Relaxed structures: Nb3Pb on amorphous HfSiO4

The learned potential PET-MAD made the oxide and the electrode by melting and quenching. DFT then relaxed the atoms toward forces of 0.1 eV/Å.

A periodic stack of oxide and electrode (Hf19Nb44O76Pb14Si19), relaxed in r2SCAN:
172
Lattice="10.5 0 0 0 10.5 0 0 0 26.8404" pbc="T T T"
O 5.091 3.7 0.089
Si 3.497 4.032 0.087
O 3.014 8.265 0.112
Si 6.2 6.657 0.245
Si 2.654 9.853 0.238
Si 6.703 3.707 0.333
O 7.078 5.28 0.264
O 2.983 5.583 0.279
O 7.13 7.848 0.745
O 6.542 0.192 0.948
O 10.386 5.853 0.859
Si 10.139 10.194 0.86
O 3.817 0.116 1.04
Si 3.383 6.968 1.075
O 1.294 10.194 1.171
O 4.965 6.688 1.304
O 2.957 3.245 1.41
O 9.435 8.944 1.559
O 7.302 3.111 1.71
O 9.762 0.958 1.814
Si 5.173 0.246 1.897
Hf 7.56 9.031 2.21
O 0.119 3.1 2.394
O 2.613 7.284 2.435
Hf 0.081 5.063 2.65
O 5.442 9.345 2.715
O 5.02 1.431 2.93
Hf 8.656 2.409 2.933
Si 3.004 3.639 2.969
Hf 0.976 1.136 3.078
O 2.022 4.884 3.258
O 7.804 0.348 3.41
O 4.435 3.936 3.664
O 2.526 2.276 3.752
O 9.009 4.32 3.852
O 7.317 7.875 3.865
O 0.283 6.549 4.079
O 4.715 6.752 4.157
O 1.323 10.093 4.155
Hf 2.52 6.857 4.412
O 10.104 1.583 4.503
Hf 5.222 8.635 4.625
O 7.475 2.434 4.742
Si 7.319 0.789 4.907
Hf 4.415 1.83 4.864
O 3.344 8.631 5.104
O 5.816 0.26 5.204
Hf 4.954 5.034 5.294
Si 7.494 7.281 5.406
O 7.109 5.668 5.533
Si 10.354 6.833 5.645
O 3.133 5.499 5.726
Hf 8.577 4.117 5.833
O 8.989 7.683 5.834
O 8.361 0.319 6.039
O 3.203 0.776 5.952
O 1.166 7.705 6.03
Hf 1.909 9.818 6.024
Si 9.753 1.192 6.106
O 5.107 3.205 6.058
O 6.325 8.061 6.181
O 9.997 5.398 6.308
O 0.377 0.308 6.799
O 9.452 2.625 6.77
Pb 3.165 4.547 8.594
Pb 3.787 8.739 8.765
Pb 4.554 1.281 9.036
Pb 7.003 3.891 9.05
Pb 1.34 7.176 9.372
Pb 8.976 10.208 10.203
Pb 7.909 7.232 10.254
Nb 5.057 6.247 10.418
Nb 1.62 2.73 10.736
Nb 5.851 9.389 10.733
Nb 1.578 10.154 10.708
Nb 9.509 2.483 11.021
Nb 9.989 5.273 10.998
Nb 4.563 3.461 11.09
Nb 6.616 1.425 11.312
Nb 2.28 5.185 11.454
Nb 7.387 4.437 11.914
Nb 3.567 7.931 11.943
Nb 0.279 8.326 11.903
Nb 3.664 0.865 12.001
Nb 0.384 0.822 12.828
Nb 6.335 7.231 12.853
Nb 7.958 9.851 13.131
Nb 4.568 5.235 13.205
Nb 9.036 6.8 13.233
Nb 2.704 3.201 13.427
Nb 10.363 4.078 13.419
Nb 5.224 9.662 13.555
Nb 5.641 2.573 13.659
Nb 8.378 2.232 13.83
Nb 1.515 6.466 13.797
Nb 2.393 9.405 13.98
Nb 7.317 4.986 14.645
Nb 10.403 8.862 14.762
Nb 4.371 6.995 15.054
Nb 3.387 1.295 15.187
Nb 0.804 1.785 15.242
Nb 7.27 8.051 15.494
Nb 6.135 0.589 15.557
Nb 8.879 0.246 15.737
Nb 1.828 4.598 15.695
Nb 9.833 6.176 15.824
Nb 4.715 3.741 15.984
Nb 9.579 3.507 16.406
Nb 4.187 9.297 16.379
Nb 1.905 7.508 16.493
Nb 7.177 2.559 16.584
Nb 1.55 10.204 16.976
Pb 7.301 5.356 17.503
Pb 9.817 8.456 17.858
Nb 1.71 2.765 17.988
Nb 10.05 1.248 18.134
Pb 4.426 1.404 18.057
Nb 0.254 5.098 18.231
Pb 3.228 5.293 18.223
Pb 7.151 10.178 18.319
Pb 5.427 7.544 18.444
Pb 2.925 9.314 19.399
O 9.573 4.722 20.034
O 9.899 1.328 20.308
O 2.126 2.376 20.336
Hf 0.246 3.156 20.654
O 9 7.239 20.669
O 7.035 5.26 20.911
Si 8.572 5.657 20.932
O 3.938 3.977 21.445
O 7.694 0.536 21.475
Si 2.856 2.858 21.727
Si 9.178 1.083 21.766
O 6.057 2.546 21.985
Si 9.759 7.284 22.139
Hf 5.718 4.499 22.202
O 0.853 7.4 22.167
O 9.223 2.683 22.284
O 1.469 3.646 22.349
O 9.282 5.7 22.448
Si 6.527 1.104 22.457
O 5.374 0.014 22.632
O 10.016 0.192 22.765
O 3.163 1.762 22.884
O 9.046 8.32 23.144
O 4.585 5.856 23.295
O 1.976 9.668 23.313
O 6.591 7.544 23.413
Hf 3.78 0.047 23.81
O 7 4.414 23.758
Hf 1.99 7.648 23.77
O 7.397 1.404 23.879
O 4.01 8.287 24.002
Si 5.177 7.118 24.083
Hf 8.405 3.268 24.194
Si 7.886 8.051 24.257
Hf 1.269 3.71 24.395
Hf 0.463 10.47 24.492
O 0.384 1.964 24.609
O 1.444 5.818 24.583
O 7.457 9.382 25.044
O 9.903 4.394 25.052
O 0.628 8.192 25.112
O 5.015 0.584 25.304
O 8.518 6.957 25.265
O 2.791 3.465 25.607
O 5.498 6.858 25.647
O 2.357 10.498 25.635
Hf 6.843 0.589 25.735
Hf 10.292 6.334 25.79
O 7.422 2.731 26.038
O 9.766 10.454 26.176

A periodic stack of oxide and electrode (Hf19Nb44O76Pb14Si19), relaxed in r2SCAN:
172
Lattice="10.5 0 0 0 10.5 0 0 0 26.8518" pbc="T T T"
O 6.256 1.086 0.032
Si 9.399 6.701 0.002
Si 1.86 7.269 0.04
Hf 5.71 3.143 0.13
O 5.674 6.567 0.295
O 9.023 8.282 0.323
O 4.048 10.404 0.261
O 9.269 0.679 0.533
O 6.308 9.102 0.603
O 1.837 8.677 0.874
O 4.127 4.497 0.994
Si 5.502 10.464 0.98
Hf 2.331 0.317 1.3
Si 5.819 7.733 1.415
O 9.146 6.054 1.498
O 2.144 6.277 1.473
O 0.4 3.888 1.744
O 2.84 2.139 1.781
O 6.544 3.854 1.869
Hf 2.298 4.059 2.032
Si 9.455 0.821 2.147
O 4.395 8.059 2.064
O 6.997 7.453 2.447
O 5.481 0.35 2.508
O 0.572 0.61 2.551
Hf 9.199 4.219 2.63
Hf 8.827 8.061 2.64
O 8.932 2.238 2.7
O 8.709 10.004 2.72
Hf 2.498 7.76 2.818
O 2.784 9.839 3.135
Si 5.978 4.289 3.321
O 5.169 5.701 3.412
O 0.496 7.961 3.385
O 2.322 4.19 3.966
O 5.137 3.131 4.052
O 7.386 4.526 4.17
O 9.992 5.029 4.224
Hf 4.882 10.046 4.231
Hf 1.534 0.43 4.49
O 3.216 6.99 4.485
O 8.845 7.977 4.63
Si 4.821 6.738 4.671
O 5.438 8.231 4.682
Si 10.42 8.152 4.954
O 1.056 2.194 5.085
O 3.417 0.637 5.207
O 5.986 0.609 5.359
Si 1.936 3.531 5.419
O 0.501 9.574 5.46
Hf 4.923 2.239 5.784
Si 10.299 5.427 5.779
O 0.38 6.945 5.911
O 5.478 6.008 5.968
Hf 7.092 4.9 6.114
O 3.238 3.188 6.286
O 0.979 4.479 6.336
O 8.944 5.281 6.656
O 6.343 3.275 6.759
Pb 6.191 1.128 8.866
Pb 9.197 1.957 9.201
Pb 8.626 9.118 9.436
Pb 2.734 1.385 9.563
Pb 4.026 4.189 10.093
Pb 8.821 5.843 10.132
Nb 0.898 4.089 10.197
Pb 1.2 8.382 10.538
Pb 5.057 9.323 10.656
Nb 6.895 3.515 10.81
Nb 0.558 0.676 11.24
Nb 7.79 0.46 11.695
Nb 5.051 1.757 11.716
Nb 2.778 6.265 11.687
Nb 6.588 7.111 11.794
Nb 9.54 3.082 11.877
Nb 0.406 5.799 12.338
Nb 2.027 3.041 12.384
Nb 8.916 8.352 12.494
Nb 2.976 0.013 12.592
Nb 5.322 4.697 12.916
Nb 8.175 5.293 13.118
Nb 7.396 2.284 13.557
Nb 1.21 8.525 13.628
Nb 5.862 10.058 13.59
Nb 10.195 0.654 13.652
Pb 4.157 7.782 13.775
Nb 4.416 2.377 14.236
Nb 2.301 5.22 14.298
Nb 10.11 3.78 14.463
Nb 7.018 7.114 14.687
Nb 8.212 9.819 14.902
Nb 10.101 6.969 15.038
Nb 1.645 2.005 15.146
Nb 6.724 4.065 15.403
Nb 4.445 5.51 15.613
Nb 3.346 10.403 15.706
Nb 6.18 1.161 16.03
Nb 2.323 7.593 16.165
Nb 9.219 2.026 16.306
Nb 0.336 9.688 16.322
Nb 5.603 8.858 16.406
Nb 8.81 5.24 16.608
Nb 1.208 4.455 16.731
Nb 3.868 2.863 16.82
Nb 8.38 8.05 17.216
Nb 6.063 6.048 17.558
Nb 8.007 0.188 17.873
Nb 1.486 1.175 17.856
Nb 0.446 6.762 17.95
Pb 6.913 3.14 18.207
Pb 3.332 5.813 18.407
Nb 2.753 9.189 18.371
Nb 4.777 0.362 18.489
Nb 6.234 8.509 18.906
Pb 9.981 3.551 18.99
Si 3.039 2.874 19.207
Pb 10.254 9.364 19.265
Pb 8.337 6.213 19.657
O 1.9 1.996 20.058
O 4.027 3.519 20.307
O 3.248 8.637 20.543
O 4.66 0.73 20.641
O 7.053 2.685 21.277
O 1.85 6.269 21.34
Si 3.124 7.274 21.423
O 4.524 6.459 21.504
Hf 5.137 2.54 21.644
O 9.932 1.88 21.883
Hf 1.333 1.889 22.018
Hf 3.869 10.035 22.129
O 8.013 10.309 22.374
O 5.651 9.146 22.496
O 1.752 10.411 22.503
O 1.67 3.844 22.575
Si 1.294 5.41 22.632
Hf 8.124 1.773 22.65
O 6.751 5.575 22.738
O 3.463 1.919 22.764
Si 5.197 5.799 22.847
O 4.608 4.259 22.923
O 10.268 5.768 22.864
O 2.958 8.034 22.893
Si 7.17 9.164 23.126
O 5.979 1.464 23.336
O 8.019 7.809 23.258
Hf 8.463 5.904 23.661
O 8.492 3.671 23.853
O 2.279 5.774 23.919
O 4.686 6.735 24.106
O 1.294 1.815 24.212
O 3.727 10.172 24.237
Hf 3.336 3.402 24.276
Si 3.099 7.149 24.36
Hf 1.579 10.158 24.518
O 6.944 9.634 24.748
O 8.384 1.351 24.821
Hf 5.348 0.522 24.93
O 10.216 9.681 24.868
O 2.133 8.218 25.217
Si 8.607 2.902 25.284
O 4.42 2.205 25.49
O 4.945 4.571 25.56
O 8.565 6.098 25.622
Si 1.027 2.384 25.741
O 2.106 3.557 25.92
O 10.072 3.008 25.962
Hf 8.668 9.988 25.965
O 3.224 6.514 26.137
O 7.473 3.44 26.271
O 1.407 0.902 26.399
O 0.457 6.633 26.409
Si 4.472 5.607 26.704

A periodic stack of oxide and electrode (Hf19Nb44O76Pb14Si19), relaxed in r2SCAN:
172
Lattice="10.5 0 0 0 10.5 0 0 0 27.6917" pbc="T T T"
O 0.035 8.767 -0.002
Hf 1.883 9.393 0.002
O 3.946 10.12 0.021
O 1.956 3.388 0.395
Si 8.996 8.963 0.367
O 5.746 8.042 0.49
O 8.571 0.038 0.598
Hf 7.568 4.327 0.623
O 1.393 0.607 0.727
O 4.363 1.968 1.033
Hf 0.172 4.565 1.084
O 2.812 7.957 1.309
O 7.244 2.346 1.571
Si 7.663 0.753 1.706
O 8.71 8.1 1.695
Hf 2.219 1.97 1.803
Hf 4.841 9.132 1.81
O 8.854 5.241 1.947
O 5.796 4.553 1.953
O 6.206 0.115 2.067
O 0.45 2.978 2.427
O 0.73 6.388 2.386
Si 1.976 7.43 2.62
O 3.323 10.365 2.601
Hf 5.376 2.64 2.739
O 8.606 0.626 3.072
O 3.413 3.182 3.117
Hf 9.194 6.869 3.147
O 1.248 8.823 3.193
O 5.421 8.056 3.38
Hf 5.473 5.872 3.558
O 3.083 6.861 3.689
Si 2.211 10.061 3.744
O 1.59 1.093 3.817
O 7.318 6.446 3.845
Hf 10.157 2.184 4.178
O 8.726 8.609 4.289
O 4.851 1.509 4.373
O 5.973 3.956 4.402
O 8.432 3.031 4.504
Si 8.613 10.215 4.468
O 9.837 5.928 4.994
Hf 2.946 2.714 5.077
O 2.809 9.56 5.127
O 9.795 0.48 5.22
Hf 6.758 8.076 5.244
O 7.13 10.215 5.152
O 0.897 3.218 5.321
Si 7.177 3.465 5.444
O 5.223 6.544 5.45
Hf 3.569 7.742 5.58
O 3.041 4.49 5.716
Hf 5.434 0.647 6.076
O 5.158 9.046 6.148
Hf 1.13 5.242 6.171
O 6.626 2.24 6.332
O 7.693 4.697 6.337
O 1.932 7.009 6.34
Si 8.831 5.864 6.368
O 7.979 7.23 6.561
O 3.618 1.55 6.659
O 10.004 5.456 7.398
Nb 2.822 1.533 8.54
Pb 10.365 1.679 8.665
Pb 5.104 3.908 8.825
Nb 1.562 9.798 8.829
Pb 6.739 10.395 8.942
Pb 1.899 4.439 8.987
Pb 3.506 7.303 9.315
Pb 8.126 5.165 10.193
Nb 6.434 7.606 10.177
Nb 9.312 9.649 10.165
Nb 4.072 10.214 10.201
Nb 8.562 1.44 11.021
Nb 5.654 1.917 11.101
Nb 3.151 2.835 11.244
Nb 1.235 0.879 11.328
Nb 0.198 3.579 11.293
Nb 1.547 8.787 11.29
Nb 4.633 5.061 11.584
Nb 1.825 5.899 11.556
Nb 9.289 7.445 11.694
Nb 6.926 9.455 11.854
Nb 4.135 7.942 12.135
Nb 7.326 3.466 12.447
Nb 4.094 0.407 12.757
Nb 6.694 6.617 12.823
Nb 9.931 10.057 12.937
Nb 9.558 5.305 13.328
Nb 9.593 2.493 13.566
Nb 7.032 0.842 13.731
Nb 4.647 3.327 13.731
Nb 1.805 4.507 13.925
Pb 0.934 7.391 13.887
Nb 1.793 1.834 14.032
Nb 4.094 6.403 14.358
Nb 5.455 9.026 14.374
Nb 2.394 9.711 14.448
Nb 8.386 8.231 14.488
Nb 7.277 4.899 14.861
Nb 9.496 0.435 15.43
Nb 4.403 1.223 15.374
Nb 7.145 2.419 15.877
Nb 10.17 3.312 16.022
Nb 9.882 6.069 16.024
Nb 4.858 4.575 16.296
Nb 6.322 7.189 16.298
Nb 2.393 6.717 16.407
Nb 0.712 8.871 16.417
Nb 2.558 3.357 16.453
Nb 6.704 10.294 16.554
Nb 4.005 9.114 16.745
Nb 1.797 0.795 16.873
Pb 8.691 8.384 17.689
Pb 7.84 4.662 17.825
Pb 9.056 1.336 18.22
Pb 4.634 1.793 18.206
Pb 4.335 6.311 18.747
Pb 2.088 8.56 19.021
Pb 5.826 8.939 19.177
O 0.679 4.974 20.595
O 8.997 6.852 20.904
O 8.693 4.226 21.038
O 3.161 3.585 21.085
Si 9.742 5.439 21.243
O 7.878 9.788 21.223
Si 1.913 4.502 21.586
O 5.632 0.913 21.672
O 6.201 3.774 21.698
O 8.074 1.851 21.861
Si 7.184 0.51 22.034
Hf 4.696 2.662 22.085
Si 7.755 3.418 22.061
O 2.466 5.901 22.211
Hf 8.065 8.076 22.175
O 1.218 3.622 22.785
O 9.995 5.524 22.827
O 6.354 7.428 22.947
O 2.248 8.45 22.958
Si 2.419 6.921 23.45
O 2.278 1.417 23.637
O 8.039 3.788 23.62
O 7.325 10.419 23.573
O 9.337 7.881 23.67
O 3.639 3.615 23.778
O 5.689 2.255 23.969
Si 2.101 2.991 23.962
Si 10.013 6.468 24.117
Hf 2.641 10.015 24.079
O 3.917 6.799 24.151
Si 5.535 6.905 24.234
O 4.536 9.942 24.37
O 6.132 5.345 24.5
O 1.128 6.59 24.455
Hf 6.006 0.537 24.899
Si 7.669 4.679 24.907
O 8.911 5.715 25.138
O 1.584 3.415 25.431
Hf 4.947 3.649 25.383
O 5.965 7.683 25.575
O 1.944 9.55 25.759
O 4.233 1.892 26.119
O 7.002 3.732 26.101
O 3.652 4.673 26.445
Si 2.1 4.302 26.72
O 6.207 0.661 26.914
O 8.035 8.44 26.858
Si 6.713 7.516 27.02
O 1.093 5.463 27.201
Si 4.7 1.02 27.423
O 7.101 5.994 27.363
O 9.324 3.73 27.681
